Relaxed structures: P-3m1 BaMg2Bi2(0001) on R3m MoS2(0001)

3 cells of BaMg2Bi2(0001) on 7 of MoS2(0001), with [1-100] along [41-50]; the film is strained by −0.1% and −0.1% in the plane and +0.1% along its normal. The learned potential PET-MAD placed the film on the substrate, for up to three pairs of terminations. DFT then relaxed up to 6 Å on each side of the interface, with the rest of the substrate held and the rest of the film rigid, and the same atoms of each slab alone.

The interface (9 Ba, 18 Bi, 18 Mg, 28 Mo and 56 S atoms), relaxed in r2SCAN+rVV10:
129
Lattice="-1.5888 8.2555 0 -6.3551 -5.5037 0 0 0 60.48" pbc="T T F"
S -6.357 -1.825 6.915
S -3.18 -1.825 6.915
S -4.768 0.927 6.915
S -1.591 0.926 6.915
S -6.357 3.678 6.915
S -3.18 3.678 6.915
S -1.591 6.43 6.915
Mo -4.769 -2.743 8.47
Mo -6.358 0.008 8.47
Mo -3.18 0.008 8.47
Mo -0.003 0.009 8.47
Mo -4.769 2.76 8.47
Mo -1.591 2.76 8.47
Mo -3.18 5.512 8.47
S -6.357 -1.824 10.024
S -3.18 -1.824 10.024
S -4.768 0.928 10.024
S -1.591 0.928 10.024
S -6.357 3.679 10.024
S -3.179 3.679 10.024
S -1.591 6.431 10.024
S -4.766 -2.752 13.059
S -6.355 0 13.059
S -3.178 0 13.059
S 0 0 13.059
S -4.766 2.752 13.059
S -1.589 2.752 13.059
S -3.178 5.504 13.059
Mo -6.355 -3.669 14.613
Mo -4.766 -0.917 14.613
Mo -1.589 -0.917 14.613
Mo -6.355 1.835 14.613
Mo -3.178 1.835 14.613
Mo -4.766 4.586 14.613
Mo -1.589 4.586 14.613
S -4.766 -2.752 16.168
S -6.355 0 16.168
S -3.178 0 16.168
S 0 0 16.168
S -4.766 2.752 16.168
S -1.589 2.752 16.168
S -3.178 5.504 16.168
S -6.355 -3.669 19.261
S -4.766 -0.917 19.261
S -1.589 -0.917 19.261
S -6.355 1.835 19.261
S -3.178 1.835 19.261
S -4.766 4.586 19.261
S -1.589 4.586 19.261
Mo -6.355 -1.835 20.816
Mo -3.178 -1.835 20.816
Mo -4.766 0.917 20.816
Mo -1.589 0.917 20.816
Mo -6.355 3.669 20.816
Mo -3.178 3.669 20.816
Mo -1.589 6.421 20.816
S -6.355 -3.669 22.371
S -4.766 -0.917 22.371
S -1.589 -0.917 22.371
S -6.355 1.835 22.371
S -3.178 1.835 22.371
S -4.766 4.586 22.371
S -1.589 4.586 22.371
S -6.357 -1.859 25.422
S -3.186 -1.833 25.424
S -4.754 0.91 25.437
S -1.594 0.915 25.439
S -6.338 3.663 25.423
S -3.178 3.65 25.437
S -1.587 6.412 25.379
Mo -6.368 -0.014 26.948
Mo -7.931 2.731 26.95
Mo -3.171 5.508 26.95
Mo -4.764 -2.763 26.986
Mo -3.173 -0.018 27
Mo -4.772 2.743 26.998
Mo -1.581 2.749 26.998
S -3.166 -1.856 28.548
S -6.348 -1.83 28.546
S -6.366 3.657 28.547
S -1.586 6.412 28.487
S -4.79 0.886 28.551
S -1.556 0.898 28.552
S -3.182 3.691 28.551
Mg -5.288 0.039 31.135
Mg -0.612 0.928 31.136
Mg -3.72 4.535 31.132
Bi -4.793 -2.753 31.878
Bi -1.615 6.418 31.912
Bi -3.205 1.834 32.017
Ba -2.678 -0.931 34.157
Ba -5.86 2.76 34.159
Ba -1.073 3.67 34.158
Bi -5.322 -0.002 36.353
Bi -0.555 0.915 36.353
Bi -3.733 4.584 36.353
Mg -4.792 -2.754 37.286
Mg -3.203 1.832 37.286
Mg -1.614 6.419 37.286
Mg -5.322 -0.002 39.303
Mg -0.555 0.915 39.303
Mg -3.733 4.584 39.303
Bi -4.792 -2.754 40.237
Bi -3.203 1.832 40.237
Bi -1.614 6.419 40.237
Ba -2.674 -0.919 42.425
Ba -5.851 2.75 42.425
Ba -1.085 3.667 42.425
Bi -5.322 -0.002 44.613
Bi -0.555 0.915 44.613
Bi -3.733 4.584 44.613
Mg -4.792 -2.754 45.546
Mg -3.203 1.832 45.546
Mg -1.614 6.419 45.546
Mg -5.322 -0.002 47.564
Mg -0.555 0.915 47.564
Mg -3.733 4.584 47.564
Bi -4.792 -2.754 48.497
Bi -3.203 1.832 48.497
Bi -1.614 6.419 48.497
Ba -2.678 -0.922 50.703
Ba -5.855 2.747 50.703
Ba -1.089 3.665 50.703
Bi -5.322 -0.001 53.005
Bi -0.556 0.916 53.005
Bi -3.734 4.585 53.005
Mg -4.793 -2.751 53.563
Mg -3.204 1.836 53.563
Mg -1.616 6.422 53.563

The strained slab of P-3m1 BaMg2Bi2(0001) alone (9 Ba, 18 Bi and 18 Mg atoms), relaxed in r2SCAN+rVV10:
45
Lattice="-1.5888 8.2555 0 -6.3551 -5.5037 0 0 0 35.84" pbc="T T F"
Mg -5.335 -0.002 6.777
Mg -0.565 0.917 6.777
Mg -3.745 4.585 6.777
Bi -4.804 -2.755 7.339
Bi -3.213 1.832 7.34
Bi -1.623 6.42 7.341
Ba -2.684 -0.918 9.645
Ba -1.095 3.668 9.648
Ba -5.86 2.75 9.65
Bi -5.33 -0.003 11.852
Bi -0.563 0.914 11.852
Bi -3.741 4.584 11.852
Mg -4.8 -2.755 12.786
Mg -3.211 1.832 12.786
Mg -1.622 6.418 12.786
Mg -5.33 -0.003 14.803
Mg -0.563 0.914 14.803
Mg -3.741 4.584 14.803
Bi -4.8 -2.755 15.736
Bi -3.211 1.832 15.736
Bi -1.622 6.418 15.736
Ba -2.682 -0.92 17.925
Ba -5.859 2.749 17.925
Ba -1.093 3.666 17.925
Bi -5.33 -0.003 20.113
Bi -0.563 0.914 20.113
Bi -3.741 4.584 20.113
Mg -4.8 -2.755 21.046
Mg -3.211 1.832 21.046
Mg -1.622 6.418 21.046
Mg -5.33 -0.003 23.064
Mg -0.563 0.914 23.064
Mg -3.741 4.584 23.064
Bi -4.8 -2.755 23.997
Bi -3.211 1.832 23.997
Bi -1.622 6.418 23.997
Ba -2.686 -0.922 26.203
Ba -5.864 2.747 26.203
Ba -1.097 3.664 26.203
Bi -5.33 -0.002 28.505
Bi -0.564 0.915 28.505
Bi -3.742 4.584 28.505
Mg -4.801 -2.751 29.063
Mg -3.213 1.835 29.063
Mg -1.624 6.422 29.063
